Relaxed structures: P63mc CdS(10-10) on P42/mnm TiO2(110)

3 cells of CdS(10-10) on 4 of TiO2(110), with [0001] along [1-10]; the film is strained by −4.0% and −5.0% in the plane and +5.2% along its normal. The learned potential PET-MAD placed the film on the substrate, for up to three pairs of terminations. DFT then relaxed up to 6 Å on each side of the interface, with the rest of the substrate held and the rest of the film rigid, and the same atoms of each slab alone.

The strained slab of P63mc CdS(10-10) alone (36 Cd and 36 S atoms), relaxed in r2SCAN+rVV10:
72
Lattice="0 6.4877 0 -11.8296 0 0 0 0 34.56" pbc="T T F"
S -11.801 6.287 6.906
S -7.858 6.287 6.906
S -3.914 6.287 6.906
Cd -11.799 2.022 7.775
Cd -7.856 2.022 7.775
Cd -3.913 2.022 7.775
Cd -9.828 5.739 8.339
Cd -5.885 5.739 8.339
Cd -1.942 5.739 8.339
S -9.828 3.216 8.632
S -5.885 3.216 8.632
S -1.942 3.216 8.632
S -9.831 6.423 10.84
S -5.888 6.423 10.84
S -1.945 6.423 10.84
Cd -9.831 2.435 11.029
Cd -5.888 2.435 11.029
Cd -1.944 2.435 11.029
S -11.803 3.248 12.32
S -7.859 3.248 12.32
S -3.916 3.248 12.32
Cd -11.803 5.757 12.266
Cd -7.86 5.757 12.266
Cd -3.916 5.757 12.266
S -11.803 0.005 14.676
S -7.86 0.005 14.676
S -3.917 0.005 14.676
Cd -11.802 2.513 14.731
Cd -7.859 2.513 14.731
Cd -3.916 2.513 14.731
Cd -9.831 5.757 16.048
Cd -5.888 5.757 16.048
Cd -1.945 5.757 16.048
S -9.831 3.248 16.102
S -5.888 3.248 16.102
S -1.945 3.248 16.102
S -9.831 0.005 18.458
S -5.888 0.005 18.458
S -1.945 0.005 18.458
Cd -9.831 2.513 18.512
Cd -5.888 2.513 18.512
Cd -1.944 2.513 18.512
Cd -11.803 5.757 19.829
Cd -7.86 5.757 19.829
Cd -3.916 5.757 19.829
S -11.803 3.248 19.883
S -7.859 3.248 19.883
S -3.916 3.248 19.883
S -11.803 0.005 22.239
S -7.86 0.005 22.239
S -3.917 0.005 22.239
Cd -11.802 2.513 22.294
Cd -7.859 2.513 22.294
Cd -3.916 2.513 22.294
Cd -9.831 5.679 23.528
Cd -5.888 5.679 23.528
Cd -1.945 5.679 23.528
S -9.831 3.179 23.722
S -5.888 3.179 23.722
S -1.944 3.179 23.722
S -9.829 6.459 25.927
S -5.885 6.459 25.927
S -1.942 6.459 25.927
Cd -9.829 2.494 26.221
Cd -5.885 2.494 26.221
Cd -1.942 2.494 26.221
Cd -11.8 5.266 26.783
Cd -7.856 5.266 26.783
Cd -3.913 5.266 26.783
S -11.801 3.043 27.654
S -7.858 3.043 27.654
S -3.914 3.043 27.654
